Relaxed surfaces of Ca2Pd3 (Cmce)

Miller indices refer to the conventional cell with roughly a = 5.5 Å, b = 9.4 Å, c = 8.2 Å. A slab's termination, or an adsorbate's site, needn't be the most stable one. Unless it was free, the lattice is the bulk crystal's, which may come from another functional.

A (010) slab (12 Ca and 18 Pd atoms), relaxed in r2SCAN:
30
Lattice="5.4647 0 0 0 8.1255 0 0 0 27.471" pbc="T T F"
Ca 0 4.624 7.609
Ca 2.732 7.564 7.609
Pd 1.366 2.031 7.993
Pd 4.099 2.031 7.993
Pd 0 0.131 9.195
Pd 2.732 3.932 9.195
Pd 1.366 6.094 9.81
Pd 4.099 6.094 9.81
Ca 2.732 0.876 10.503
Ca 0 3.187 10.503
Ca 2.732 4.831 12.212
Ca 0 7.358 12.212
Pd 1.366 2.031 12.818
Pd 4.099 2.031 12.818
Pd 2.732 0 13.735
Pd 0 4.063 13.735
Pd 1.366 6.094 14.653
Pd 4.099 6.094 14.653
Ca 0 0.768 15.259
Ca 2.732 3.295 15.259
Ca 0 4.939 16.968
Ca 2.732 7.25 16.968
Pd 1.366 2.031 17.66
Pd 4.099 2.031 17.66
Pd 2.732 4.194 18.276
Pd 0 7.994 18.276
Pd 1.366 6.094 19.478
Pd 4.099 6.094 19.478
Ca 2.732 0.562 19.862
Ca 0 3.501 19.862

A (021) slab (24 Ca and 36 Pd atoms), relaxed in r2SCAN:
60
Lattice="9.8029 0 0 3.0463 10.4963 0 0 0 27.3313" pbc="T T F"
Ca 0.942 2.62 8.084
Ca 2.494 7.718 8.093
Pd 6.087 3.942 8.393
Ca 5.291 1.207 8.521
Ca 6.876 6.65 8.557
Pd 8.004 1.961 9.271
Pd 8.795 4.55 9.287
Pd 9.656 7.177 9.403
Pd 10.357 9.75 9.377
Pd 3.501 3.27 9.517
Pd 4.223 5.845 9.532
Pd 2.602 0.645 9.648
Pd 0.016 0.043 9.733
Pd 4.86 8.565 9.651
Pd 1.597 5.17 9.751
Ca 7.896 9.102 10.878
Ca 6.45 3.809 11.004
Ca 0.776 2.608 11.27
Ca 2.322 7.871 11.303
Pd 4.071 1.679 11.594
Pd 5.558 6.91 11.601
Ca 7.653 0.602 11.975
Ca 9.2 5.883 11.982
Ca 3.527 4.65 12.389
Ca 5.065 9.925 12.455
Pd 7.227 7.848 13.448
Pd 4.942 0 13.464
Pd 5.695 2.591 13.514
Pd 6.475 5.259 13.496
Pd 8.258 3.293 13.666
Pd 9.781 8.542 13.666
Pd 10.042 1.328 13.835
Pd 10.822 3.996 13.818
Pd 11.575 6.587 13.867
Pd 12.336 9.235 13.884
Ca 3.186 1.937 14.942
Ca 4.695 7.159 14.876
Ca 7.316 0.703 15.349
Ca 8.863 5.985 15.356
Pd 2.643 4.908 15.737
Pd 4.202 10.173 15.73
Ca 7.438 9.212 16.028
Ca 5.938 3.979 16.061
Ca 10.067 2.778 16.327
Ca 11.667 7.981 16.453
Pd 5.117 1.417 17.58
Pd 6.697 6.543 17.598
Pd 4.111 5.942 17.683
Pd 4.9 8.518 17.68
Pd 2.49 0.741 17.799
Pd 3.213 3.316 17.814
Pd 9.907 9.906 17.929
Pd 7.722 2.037 18.044
Pd 9.206 7.333 17.954
Pd 8.513 4.626 18.06
Ca 11.226 5.379 18.81
Ca 12.687 10.433 18.774
Pd 10.429 2.644 18.938
Ca 5.771 3.967 19.247
Ca 7.266 9.365 19.238

A (001) slab (16 Ca and 24 Pd atoms), relaxed in r2SCAN:
40
Lattice="5.4839 0 0 -0.0384 9.4762 0 0 0 31.2711" pbc="T T F"
Pd 4.286 0.702 8.417
Ca 0.326 3.095 8.471
Ca 2.808 7.742 8.51
Pd 1.53 0.683 9.349
Pd 3.042 3.038 9.467
Pd 0.052 7.911 9.511
Pd 4.246 5.393 9.573
Ca 1.369 5.512 10.893
Ca 4.086 0.81 11.061
Pd 1.325 2.403 11.442
Pd 3.979 7.16 11.523
Ca 1.182 8.748 12.315
Ca 3.97 4.048 12.355
Pd 5.358 1.676 13.591
Pd 1.195 4.033 13.55
Pd 2.526 6.426 13.604
Pd 3.904 8.769 13.642
Ca 2.649 1.627 14.877
Ca 5.366 6.372 14.864
Pd 2.726 4.708 15.607
Pd 5.481 0.031 15.664
Ca 0.074 3.111 16.394
Ca 2.802 7.842 16.407
Pd 4.264 5.445 17.629
Pd 1.527 0.705 17.721
Pd 2.849 3.063 17.68
Pd 0.159 7.788 17.667
Ca 4.236 0.69 18.916
Ca 1.503 5.466 18.956
Pd 4.189 7.055 19.748
Pd 1.398 2.336 19.829
Ca 4.121 3.928 20.21
Ca 1.315 8.702 20.378
Pd 3.923 8.821 21.698
Pd 5.165 1.7 21.804
Pd 2.633 6.304 21.76
Pd 1.193 4.055 21.922
Ca 2.397 1.643 22.801
Ca 5.36 6.472 22.761
Pd 3.92 4.036 22.854

A (131) slab (16 Ca and 24 Pd atoms), relaxed in r2SCAN:
40
Lattice="9.4762 0 0 -4.727 8.5757 0 0 0 24.4274" pbc="T T F"
Pd 4.129 5.14 7.695
Pd 3.06 0.669 7.944
Ca -0.707 6.457 8.041
Ca 7.508 2.005 8.124
Ca 1.821 3.43 8.449
Pd 4.664 2.728 8.719
Pd 2.147 6.547 8.653
Ca -4.038 7.718 8.684
Pd 6.489 4.679 8.802
Pd 5.461 0.217 9.12
Pd -0.609 4.191 9.952
Pd 3.069 8.376 10.358
Pd 0.088 1.72 10.567
Ca 4.047 5.295 10.604
Ca 3.153 0.965 10.78
Pd -2.277 6.059 10.921
Ca 6.433 2.592 11.149
Ca 0.764 6.712 11.281
Pd 1.673 3.687 11.401
Pd -4.008 7.942 11.669
Pd 4.052 3.264 12.758
Pd -1.628 7.519 13.027
Ca -0.719 4.494 13.146
Ca 7.815 0.038 13.278
Pd 2.321 5.147 13.506
Ca 1.618 1.665 13.647
Ca 5.473 5.911 13.823
Pd 4.684 0.91 13.86
Pd 6.452 2.829 14.069
Pd 0.653 7.014 14.476
Pd -0.69 2.413 15.308
Pd 3.032 6.526 15.625
Ca 4.083 3.488 15.744
Pd -4.619 8.478 15.709
Pd -2.102 4.659 15.774
Ca -1.777 7.775 15.978
Ca 6.74 0.625 16.303
Ca 0.751 4.749 16.386
Pd 1.712 1.961 16.484
Pd 5.392 6.066 16.733

A (011) slab (32 Ca and 48 Pd atoms), relaxed in r2SCAN:
80
Lattice="10.9294 0 0 0 12.5082 0 0 0 27.3751" pbc="T T F"
Pd 5.465 4.871 7.989
Ca 2.605 4.714 8.054
Ca 8.325 4.714 8.054
Pd 1.32 2.166 8.592
Pd 9.61 2.166 8.592
Pd 4.149 2.409 8.563
Pd 6.781 2.409 8.563
Ca 0 9.411 8.928
Pd 0 12.233 8.864
Ca 5.465 9.25 9.031
Ca 2.816 12.304 9.173
Ca 8.113 12.304 9.173
Pd 4.103 6.73 9.553
Pd 6.826 6.73 9.553
Pd 1.337 6.79 9.652
Pd 9.592 6.79 9.652
Ca 0 4.253 10.45
Pd 2.8 8.863 10.499
Pd 8.13 8.863 10.499
Ca 5.465 4.298 10.613
Pd 2.739 2.536 10.781
Pd 8.19 2.536 10.781
Ca 5.465 1.095 11.148
Ca 0 1.094 11.277
Pd 1.352 10.958 11.308
Pd 9.577 10.958 11.308
Pd 4.121 10.973 11.439
Pd 6.808 10.973 11.439
Ca 0 8.33 12.027
Ca 2.71 5.938 12.102
Ca 8.219 5.938 12.102
Ca 5.465 8.265 12.073
Pd 1.382 3.214 12.93
Pd 9.547 3.214 12.93
Pd 4.084 3.166 12.959
Pd 6.845 3.166 12.959
Ca 2.757 0.63 13.459
Ca 8.172 0.63 13.459
Pd 0 11.479 13.647
Pd 0 5.304 13.657
Pd 5.465 5.253 13.718
Pd 5.465 11.586 13.728
Ca 2.708 9.927 13.916
Ca 8.222 9.927 13.916
Pd 4.083 7.343 14.445
Pd 6.847 7.343 14.445
Pd 1.381 7.391 14.416
Pd 9.549 7.391 14.416
Ca 5.465 2.227 15.348
Ca 0 2.292 15.302
Ca 2.755 4.619 15.273
Ca 8.175 4.619 15.273
Pd 1.344 12.093 15.936
Pd 9.586 12.093 15.936
Ca 5.465 9.463 16.098
Pd 4.113 12.107 16.068
Pd 6.817 12.107 16.068
Ca 0 9.462 16.227
Pd 2.725 8.021 16.594
Pd 8.204 8.021 16.594
Ca 0 6.259 16.762
Pd 2.665 1.694 16.876
Pd 8.265 1.694 16.876
Ca 5.465 6.304 16.925
Pd 4.127 3.767 17.723
Pd 6.802 3.767 17.723
Pd 1.362 3.827 17.822
Pd 9.568 3.827 17.822
Ca 2.648 10.762 18.202
Ca 8.281 10.762 18.202
Ca 0 1.307 18.344
Ca 5.465 1.146 18.447
Pd 5.465 10.832 18.511
Pd 1.316 8.148 18.812
Pd 9.613 8.148 18.812
Pd 4.145 8.391 18.783
Pd 6.785 8.391 18.783
Ca 2.86 5.843 19.321
Ca 8.069 5.843 19.321
Pd 0 5.686 19.386
